Relaxed surfaces of As4S3Se3 (Cm)

Miller indices refer to the conventional cell with roughly a = 13.8 Å, b = 3.6 Å, c = 9.3 Å, beta = 95.7°. A slab's termination, or an adsorbate's site, needn't be the most stable one. Unless it was free, the lattice is the bulk crystal's, which may come from another functional.

A (100) slab (8 As, 6 S and 6 Se atoms), relaxed in r2SCAN+rVV10 with the first 6 atoms held:
20
Lattice="3.6501 0 0 0 9.3169 0 0 0 26.903" pbc="T T F"
S 0 8.76 11.472
As 0 3.785 11.923
Se 1.825 2.564 13.101
Se 1.825 6.695 13.802
As 0 5.476 14.966
S 0 0.659 15.392
Se 0 5.954 6.934
As 1.825 4.777 8.121
S 1.825 0.005 8.541
As 0 7.75 9.381
S 0 2.727 9.914
Se 1.825 5.961 10.247
As 1.825 0.997 10.625
As 1.825 8.409 16.233
S 1.825 3.411 16.783
Se 0 6.643 17.106
As 0 1.653 17.482
S 1.825 0.1 18.318
As 1.825 4.45 18.798
Se 0 3.242 19.975

A (010) slab (28 As, 21 S and 21 Se atoms), relaxed in r2SCAN+rVV10 with the first 30 atoms held:
70
Lattice="9.3169 0 0 1.3679 13.7036 0 0 0 24.8502" pbc="T T F"
As 5.531 1.531 10.6
S 0.557 1.982 10.6
S 6.584 3.546 10.6
As 1.588 4.065 10.6
Se 3.306 6.504 10.6
Se 7.437 7.204 10.6
As 9.006 9.681 10.6
Se 4.049 10.047 10.6
S 10.026 11.766 10.6
As 5.208 12.191 10.6
Se 6.753 0.352 12.425
As 8.322 2.83 12.425
Se 3.365 3.195 12.425
S 9.342 4.914 12.425
As 4.524 5.34 12.425
As 6.215 8.383 12.425
S 1.241 8.834 12.425
S 7.268 10.398 12.425
As 2.272 10.917 12.425
Se 3.989 13.355 12.425
As 5.531 1.531 14.25
S 0.557 1.982 14.25
S 6.584 3.546 14.25
As 1.588 4.065 14.25
Se 3.306 6.504 14.25
Se 7.437 7.204 14.25
As 9.006 9.681 14.25
Se 4.049 10.047 14.25
S 10.026 11.766 14.25
As 5.208 12.191 14.25
Se 3.993 9.946 6.847
S 6.669 3.676 6.915
Se 7.468 7.257 6.929
S 10.067 11.918 6.941
S 0.5 1.791 6.977
As 1.751 3.683 7.001
Se 3.211 6.431 6.95
As 8.823 10.072 7.041
As 5.293 2.042 7.093
As 5.566 11.619 7.143
S 9.659 4.802 8.389
S 0.98 8.966 8.424
As 8.366 2.734 8.54
As 2.281 10.988 8.519
Se 6.56 0.517 8.585
As 4.511 5.624 8.58
As 6.178 8.012 8.573
Se 4.272 13.176 8.561
S 7.123 10.572 8.723
Se 3.5 3.076 8.766
Se 3.5 3.076 16.084
S 7.123 10.572 16.128
Se 6.56 0.517 16.265
As 8.366 2.734 16.311
As 4.511 5.624 16.27
As 6.178 8.012 16.277
As 2.281 10.988 16.331
Se 4.272 13.176 16.289
S 0.98 8.966 16.427
S 9.659 4.802 16.461
As 5.566 11.619 17.707
As 5.293 2.042 17.758
As 1.751 3.683 17.849
As 8.823 10.072 17.81
S 0.5 1.791 17.873
S 6.669 3.676 17.935
Se 3.211 6.431 17.9
Se 7.468 7.257 17.921
S 10.067 11.918 17.909
Se 3.993 9.946 18.003

A (401) slab (16 As, 12 S and 12 Se atoms), relaxed in r2SCAN+rVV10 with the first 14 atoms held:
40
Lattice="3.6501 0 0 -1.825 20.4969 0 0 0 27.0788" pbc="T T F"
As 0 14.448 11.569
As 1.825 17.642 11.789
As 0 20.488 12.09
As 0 3.056 12.381
Se 1.825 6.427 13.179
Se 0 16.257 13.202
S 1.825 19.309 13.407
S 0 10.05 13.581
Se 1.825 2.299 13.9
S 1.825 13.106 13.948
As 0 5.667 14.683
As 1.825 8.861 14.903
As 0 11.708 15.204
As 1.825 14.772 15.495
Se 0 3.301 6.924
S 1.825 7.112 7.334
S 0 10.086 7.746
As 1.825 2.614 8.443
As 0 5.865 8.631
As 1.825 8.708 8.967
As 0 11.771 9.223
Se 1.825 4.465 10.031
Se 1.825 15.19 10.063
S 0 7.464 10.277
S 0 18.837 10.467
S 0 1.371 10.848
Se 1.825 11.128 10.779
Se 0 18.19 16.223
Se 0 7.489 16.309
S 1.825 10.525 16.517
S 0 1.334 16.726
Se 0 14.025 17.016
S 1.825 4.355 17.129
As 1.825 17.461 17.726
As 1.825 0.105 18.051
As 0 2.939 18.371
As 1.825 6.031 18.662
Se 1.825 19.183 19.406
S 1.825 1.728 19.675
Se 0 5.315 20.185

A (201) slab (12 As, 9 S and 9 Se atoms), relaxed in r2SCAN+rVV10 with the first 10 atoms held:
30
Lattice="3.6501 0 0 -1.825 12.1229 0 0 0 28.1677" pbc="T T F"
S 1.825 4.687 12.216
S 0 1.639 12.646
Se 0 10.157 13.189
As 1.825 6.694 13.283
As 0 3.658 13.789
As 1.825 0.83 14.23
As 1.825 9.809 14.838
Se 0 6.353 14.946
S 1.825 2.857 15.366
Se 1.825 11.978 15.952
S 0 0.229 6.987
S 0 9.36 7.392
Se 1.825 5.714 7.917
As 0 2.23 7.995
As 0 11.354 8.532
As 1.825 8.541 8.972
As 0 5.378 9.561
Se 1.825 1.989 9.663
S 1.825 10.534 10.131
Se 0 7.528 10.687
S 0 9.154 17.525
S 1.825 6.117 17.931
Se 0 2.524 18.368
As 0 11.16 18.573
As 1.825 8.1 19.097
As 0 5.286 19.531
As 1.825 2.183 20.004
Se 1.825 10.85 20.237
S 0 7.289 20.67
Se 1.825 4.269 21.205

A (40-1) slab (16 As, 12 S and 12 Se atoms), relaxed in r2SCAN+rVV10 with the first 26 atoms held:
40
Lattice="3.6501 0 0 1.825 19.2132 0 0 0 31.7077" pbc="T T F"
As 1.825 10.643 11.916
S 3.65 12.522 11.866
S 3.65 8.89 12.155
S 1.825 19.137 12.928
As 3.65 17.375 13.164
Se 1.825 15.404 13.342
Se 1.825 6.131 13.595
As 3.65 12.787 14.124
As 3.65 4.577 14.248
Se 1.825 11.225 14.79
As 3.65 0.134 15.239
S 1.825 2.013 15.189
S 3.65 17.595 15.477
S 3.65 8.628 16.25
As 1.825 6.866 16.486
Se 3.65 4.895 16.665
Se 1.825 14.835 16.918
As 1.825 2.278 17.447
As 3.65 13.281 17.57
Se 3.65 0.716 18.112
S 1.825 10.717 18.511
As 3.65 8.838 18.561
S 1.825 7.086 18.8
S 3.65 17.333 19.573
As 1.825 15.57 19.809
Se 3.65 13.6 19.987
Se 3.65 7.971 6.896
As 1.825 6.466 7.601
S 1.825 10.454 9.615
As 3.65 8.681 9.857
Se 1.825 6.698 9.982
Se 3.65 16.582 10.247
As 1.825 15.058 10.933
As 1.825 10.986 20.765
Se 3.65 9.437 21.441
S 3.65 0.206 21.77
As 3.65 17.553 21.859
S 1.825 15.784 22.106
As 3.65 0.582 23.968
Se 3.65 18.334 24.785

A (101) slab (12 As, 9 S and 9 Se atoms), relaxed in r2SCAN+rVV10 with the first 15 atoms held:
30
Lattice="3.6501 0 0 0 17.3768 0 0 0 26.272" pbc="T T F"
S 1.825 4.707 10.624
As 1.825 6.944 11.032
As 1.825 10.384 11.57
S 0 1.933 11.958
Se 1.825 12.788 11.974
As 0 4.204 12.435
Se 0 7.123 12.721
Se 1.825 16.039 13.567
As 1.825 1.642 13.712
S 1.825 3.918 14.18
S 0 10.531 14.297
As 0 12.768 14.706
As 0 16.208 15.244
Se 0 1.235 15.648
S 1.825 7.757 15.631
S 0 16.292 7.02
As 0 1.152 7.287
S 1.825 13.607 8.283
As 1.825 15.838 8.788
Se 1.825 1.492 8.923
Se 0 10.196 9.905
As 0 13.26 10.038
S 0 15.488 10.571
As 1.825 10.008 16.117
Se 1.825 12.957 16.391
Se 0 4.467 17.19
As 0 7.468 17.408
S 0 9.724 17.866
As 1.825 4.673 18.843
Se 1.825 7.033 19.317

A (001) slab (8 As, 6 S and 6 Se atoms), relaxed in r2SCAN+rVV10 with the first 9 atoms held:
20
Lattice="3.6501 0 0 -1.825 6.8859 0 0 0 31.0613" pbc="T T F"
As 1.825 2.684 12.045
Se 1.825 0.086 13.512
Se 0 3.372 13.9
As 0 1.123 14.84
As 1.825 4.813 16.221
S 1.825 2.703 17.069
Se 0 5.865 17.554
As 0 3.244 18.869
S 0 1.068 19.677
As 1.825 5.654 6.936
S 1.825 3.59 7.81
Se 0 6.775 8.186
As 0 4.135 9.581
S 0 1.979 10.402
S 1.825 4.846 11.224
S 1.825 3.935 20.503
As 1.825 1.772 21.322
Se 0 5.977 22.673
Se 0 2.386 23.206
As 0 0.115 23.99

A (20-1) slab (12 As, 9 S and 9 Se atoms), relaxed in r2SCAN+rVV10 with the first 20 atoms held:
30
Lattice="3.6501 0 0 1.825 11.0216 0 0 0 33.951" pbc="T T F"
S 3.65 8.093 12.2
As 1.825 9.836 12.501
Se 1.825 5.028 12.742
As 3.65 3.35 12.896
S 1.825 0.621 13.02
As 1.825 0.193 15.253
Se 3.65 2.924 15.296
Se 1.825 9.525 15.417
As 1.825 4.857 15.72
S 3.65 6.609 16.027
S 1.825 4.369 17.992
As 3.65 6.112 18.293
Se 3.65 1.304 18.534
As 3.65 10.647 18.688
S 1.825 7.919 18.812
As 1.825 7.491 21.045
Se 3.65 10.222 21.088
Se 3.65 5.801 21.209
As 3.65 1.133 21.512
S 1.825 2.885 21.819
Se 3.65 8.798 6.902
As 1.825 7.152 7.128
Se 1.825 6.656 9.469
As 3.65 8.587 9.947
S 1.825 10.349 10.249
S 3.65 0.642 23.767
As 1.825 2.403 24.064
S 3.65 4.21 24.547
As 3.65 3.896 26.755
Se 1.825 2.255 27.092

A (102) slab (24 As, 18 S and 18 Se atoms), relaxed in r2SCAN+rVV10 with the first 35 atoms held:
60
Lattice="3.6501 0 0 0 29.9403 0 0 0 30.6344" pbc="T T F"
S 0 10.949 11.367
Se 0 22.656 11.439
Se 1.825 13.804 12.807
Se 1.825 25.661 12.826
S 1.825 4.509 12.876
As 1.825 2.188 12.981
As 1.825 23.231 13.024
As 1.825 10.905 13.246
S 1.825 8.587 13.341
As 1.825 19.765 13.346
S 1.825 17.496 13.499
Se 1.825 29.204 13.572
Se 0 20.352 14.939
Se 0 2.268 14.958
S 0 11.056 15.008
As 0 8.735 15.113
As 0 29.779 15.156
As 0 17.453 15.378
S 0 15.134 15.473
As 0 26.312 15.479
S 0 24.043 15.631
Se 0 5.811 15.704
Se 1.825 8.815 17.09
S 1.825 17.604 17.14
Se 1.825 26.899 17.071
As 1.825 15.282 17.245
As 1.825 6.386 17.288
As 1.825 24 17.511
As 1.825 2.919 17.611
S 1.825 21.682 17.605
S 1.825 0.651 17.764
Se 1.825 12.358 17.836
Se 0 3.506 19.204
Se 0 15.363 19.222
S 0 24.151 19.273
As 0 0.122 6.869
S 0 27.832 7.157
Se 1.825 0.855 8.372
S 1.825 25.538 9.049
As 1.825 27.827 8.989
As 1.825 6.641 9.086
S 1.825 4.403 9.243
Se 0 7.29 10.634
As 0 25.641 10.835
S 0 27.935 10.796
As 0 4.351 11.094
S 0 2.041 11.199
As 0 13.18 11.242
As 0 12.971 19.381
As 0 21.841 19.389
As 0 0.576 19.65
S 0 28.216 19.711
Se 0 18.888 19.813
S 1.825 0.709 21.422
As 1.825 19.433 21.389
Se 1.825 21.839 21.368
As 1.825 28.352 21.507
Se 1.825 25.371 22.067
Se 0 28.397 23.468
As 0 25.996 23.61
